Relaxed structures: Im-3m W(100) on Pm-3m ScAl3(100)

8 cells of W(100) on 5 of ScAl3(100), with [011] along [012]; the film is strained by +2.1% and +2.1% in the plane and −1.4% along its normal. The learned potential PET-MAD placed the film on the substrate, for up to three pairs of terminations. DFT then relaxed up to 6 Å on each side of the interface, with the rest of the substrate held and the rest of the film rigid, and the same atoms of each slab alone.

The interface (Al45Sc15W64), relaxed in r2SCAN+rVV10:
124
Lattice="4.0794 8.1589 0 -8.1589 4.0794 0 0 0 36" pbc="T T F"
Sc 0 0.003 6.545
Al -2.04 2.045 6.523
Sc -4.08 4.083 6.545
Sc 0 4.083 6.545
Al -6.12 6.124 6.523
Al -2.04 6.124 6.523
Al 2.039 6.124 6.523
Sc -4.08 8.162 6.545
Sc 0 8.162 6.545
Al -2.04 10.204 6.523
Al -4.079 2.043 8.552
Al 0 2.043 8.552
Al -6.117 4.086 8.553
Al -2.038 4.086 8.553
Al 2.042 4.086 8.553
Al -4.079 6.122 8.552
Al 0 6.122 8.552
Al -2.038 8.165 8.553
Al 2.042 8.165 8.553
Al -4.079 10.202 8.552
Sc 0 0.001 10.627
Al -2.039 2.042 10.62
Sc -4.08 4.08 10.627
Sc 0 4.08 10.627
Al -6.118 6.121 10.62
Al -2.039 6.121 10.62
Al 2.041 6.121 10.62
Sc -4.08 8.16 10.627
Sc 0 8.16 10.627
Al -2.039 10.201 10.62
Al -6.095 4.095 12.644
Al -4.11 10.159 12.646
Al 0.004 2.1 12.682
Al -2.001 4.061 12.72
Al -4.068 6.099 12.706
Al -0.005 6.132 12.705
Al -6.106 8.146 12.712
Al -2.039 8.111 12.687
Al 1.965 8.188 12.678
Al 0.011 10.188 12.693
Sc -0.074 0.066 14.499
Al -1.987 6.089 14.535
Al -2.101 10.119 14.506
Al 1.964 6.165 14.596
Sc -4.022 4.035 14.731
Al -6.085 6.044 14.805
Sc -4.058 8.069 14.835
Al -2.01 2.102 14.86
Sc 0.09 4.091 14.876
Sc -0.043 8.188 14.95
Al -6.174 3.698 16.315
Al -4.387 10.367 16.348
Al -3.837 2.154 17.257
Al -4.677 5.483 17.3
Al -1.79 6.291 17.251
Al -5.878 8.293 17.268
Al -2.441 9.149 17.296
Al -0.903 3.068 17.358
Al 1.388 7.219 17.359
Al -0.014 0.323 17.519
W -5.869 3.22 18.834
W -2.814 4.217 18.806
W 0.234 5.191 18.76
W -6.88 6.282 18.821
W -3.789 7.325 18.836
W -0.657 8.25 18.827
W -1.87 1.175 18.945
W -4.823 10.314 18.898
W -3.837 2.195 20.335
W -0.766 3.211 20.318
W -7.891 4.225 20.339
W -4.83 5.253 20.294
W -1.77 6.244 20.291
W 1.274 7.243 20.344
W -5.869 8.281 20.301
W -2.777 9.305 20.314
W -1.781 1.156 21.943
W -5.856 3.202 21.918
W -2.803 4.225 21.911
W 0.263 5.229 21.906
W -6.877 6.261 21.917
W -3.811 7.276 21.914
W -0.761 8.291 21.918
W -4.835 10.327 21.929
W -3.82 2.176 23.434
W -0.761 3.196 23.431
W -7.896 4.217 23.435
W -4.838 5.239 23.424
W -1.777 6.254 23.423
W 1.28 7.271 23.437
W -5.857 8.293 23.427
W -2.797 9.315 23.429
W -1.778 1.156 25.031
W -5.858 3.195 25.031
W -2.798 4.215 25.031
W 0.261 5.235 25.031
W -6.878 6.255 25.031
W -3.818 7.275 25.031
W -0.759 8.295 25.031
W -4.838 10.334 25.031
W -3.818 2.176 26.542
W -0.758 3.196 26.542
W -7.897 4.216 26.542
W -4.838 5.236 26.542
W -1.778 6.256 26.542
W 1.282 7.275 26.542
W -5.857 8.295 26.542
W -2.798 9.315 26.542
W -1.776 1.157 28.185
W -5.855 3.197 28.185
W -2.795 4.217 28.185
W 0.264 5.237 28.185
W -6.875 6.257 28.185
W -3.815 7.277 28.185
W -0.756 8.296 28.185
W -4.835 10.336 28.185
W -3.812 2.175 29.523
W -0.753 3.195 29.523
W -7.892 4.215 29.523
W -4.832 5.234 29.523
W -1.773 6.254 29.523
W 1.287 7.274 29.523
W -5.852 8.294 29.523
W -2.793 9.314 29.523

The strained slab of Im-3m W(100) alone (W64), relaxed in r2SCAN+rVV10:
64
Lattice="4.0794 8.1589 0 -8.1589 4.0794 0 0 0 24" pbc="T T F"
W -2.055 1.299 6.673
W -6.138 3.341 6.671
W -2.52 4.077 6.673
W -0.015 5.378 6.673
W -6.596 6.115 6.671
W -4.098 7.42 6.671
W -0.481 8.156 6.673
W -4.556 10.194 6.671
W -3.862 2.2 8.125
W -0.713 3.175 8.125
W -7.942 4.24 8.128
W -4.792 5.215 8.127
W -1.822 6.279 8.125
W 1.327 7.255 8.125
W -5.902 8.32 8.128
W -2.752 9.294 8.128
W -1.793 1.166 9.702
W -5.873 3.205 9.702
W -2.782 4.21 9.702
W 0.247 5.245 9.702
W -6.861 6.25 9.702
W -3.833 7.285 9.702
W -0.742 8.289 9.702
W -4.821 10.329 9.702
W -3.818 2.178 11.234
W -0.756 3.197 11.234
W -7.898 4.218 11.235
W -4.835 5.237 11.235
W -1.778 6.258 11.234
W 1.283 7.277 11.234
W -5.858 8.298 11.235
W -2.795 9.316 11.235
W -1.777 1.158 12.824
W -5.857 3.198 12.824
W -2.797 4.218 12.824
W 0.262 5.237 12.824
W -6.877 6.257 12.824
W -3.817 7.277 12.824
W -0.757 8.297 12.824
W -4.837 10.337 12.824
W -3.817 2.179 14.336
W -0.757 3.198 14.336
W -7.896 4.218 14.336
W -4.836 5.238 14.336
W -1.777 6.258 14.336
W 1.283 7.278 14.336
W -5.856 8.298 14.336
W -2.797 9.318 14.336
W -1.774 1.16 15.978
W -5.854 3.2 15.978
W -2.794 4.219 15.978
W 0.265 5.239 15.978
W -6.874 6.259 15.978
W -3.814 7.279 15.978
W -0.754 8.299 15.978
W -4.834 10.338 15.978
W -3.811 2.177 17.317
W -0.752 3.197 17.317
W -7.891 4.217 17.317
W -4.831 5.237 17.317
W -1.772 6.257 17.317
W 1.288 7.277 17.317
W -5.851 8.296 17.317
W -2.792 9.316 17.317

The interface (Al45Sc15W64), relaxed in r2SCAN+rVV10:
124
Lattice="4.0794 8.1589 0 -8.1589 4.0794 0 0 0 38.4" pbc="T T F"
Al 0.001 2.037 7.567
Al -6.121 4.082 7.567
Al -2.042 4.082 7.567
Al 2.038 4.082 7.567
Al -4.079 6.117 7.567
Al 0.001 6.117 7.567
Al -2.042 8.161 7.567
Al 2.038 8.161 7.567
Al -4.079 10.196 7.567
Al 0.001 10.196 7.567
Al -2.041 2.041 9.609
Al -6.12 6.12 9.609
Al -2.041 6.12 9.609
Al 2.039 6.12 9.609
Al -2.041 10.2 9.609
Sc -4.081 4.078 9.667
Sc -0.002 4.078 9.667
Sc -4.081 8.158 9.667
Sc -0.002 8.158 9.667
Sc 4.077 8.158 9.667
Al -0.002 2.039 11.697
Al -6.119 4.08 11.697
Al -2.039 4.08 11.697
Al 2.04 4.08 11.697
Al -4.082 6.118 11.697
Al -0.002 6.118 11.697
Al -2.039 8.159 11.697
Al 2.04 8.159 11.697
Al -4.082 10.198 11.697
Al -0.002 10.198 11.697
Sc -4.091 4.043 13.692
Sc 0.032 4.07 13.692
Sc -4.116 8.167 13.69
Sc 0.006 8.192 13.69
Al -2.028 2.04 13.782
Al -6.12 6.104 13.781
Al -2.043 6.118 13.774
Al 2.036 6.133 13.783
Al -2.057 10.196 13.782
Sc 4.077 8.158 13.888
Al -1.955 4.073 15.7
Al -4.089 6.032 15.697
Al -0.003 6.207 15.699
Al -2.13 8.159 15.696
Al 0.07 2.235 15.911
Al -5.929 4.009 15.914
Al 2.037 4.081 15.868
Al 1.837 8.228 15.908
Al -4.149 10 15.911
Al -0.008 10.195 15.868
Al -2.05 6.117 17.355
Sc 4.068 8.157 17.471
Sc -3.307 3.921 18.255
Sc 0.142 4.86 18.255
Sc -4.25 7.362 18.261
Sc -0.806 8.314 18.262
Al -2.183 1.097 18.687
Al 2.963 5.986 18.687
Al -7.073 6.243 18.691
Al -1.926 11.133 18.691
W -2.055 6.114 20.049
W 4.064 8.155 20.147
W -1.037 3.006 20.153
W 2.024 4.075 20.215
W -5.163 5.096 20.153
W 1.054 7.133 20.152
W -3.074 9.223 20.153
W -0.014 10.195 20.215
W -3.076 4.092 21.616
W -0.033 5.094 21.615
W -4.078 7.135 21.616
W -1.035 8.137 21.616
W 1.005 2.033 21.67
W 3.043 6.117 21.67
W 2.026 9.175 21.67
W -2.058 11.213 21.67
W -1.041 3.064 23.234
W 2.024 4.075 23.249
W -5.106 5.1 23.235
W -2.055 6.115 23.213
W 0.995 7.129 23.234
W 4.064 8.154 23.244
W -3.07 9.165 23.234
W -0.016 10.194 23.249
W 1.004 2.038 24.765
W -3.075 4.077 24.756
W -0.018 5.095 24.756
W 3.044 6.111 24.765
W -4.093 7.134 24.756
W -1.036 8.152 24.756
W 2.021 9.174 24.765
W -2.052 11.214 24.765
W -1.036 3.055 26.353
W 2.024 4.075 26.353
W -5.115 5.095 26.353
W -2.056 6.115 26.353
W 1.004 7.134 26.353
W 4.064 8.154 26.353
W -3.076 9.174 26.353
W -0.016 10.194 26.353
W 1.004 2.036 27.865
W -3.075 4.076 27.865
W -0.015 5.096 27.865
W 3.044 6.115 27.865
W -4.095 7.135 27.865
W -1.035 8.155 27.865
W 2.024 9.175 27.865
W -2.055 11.215 27.865
W -1.033 3.057 29.507
W 2.027 4.077 29.507
W -5.112 5.096 29.507
W -2.053 6.116 29.507
W 1.007 7.136 29.507
W 4.066 8.156 29.507
W -3.073 9.176 29.507
W -0.013 10.196 29.507
W 1.01 2.034 30.846
W -3.07 4.074 30.846
W -0.01 5.094 30.846
W 3.049 6.114 30.846
W -4.09 7.134 30.846
W -1.03 8.154 30.846
W 2.03 9.174 30.846
W -2.05 11.213 30.846
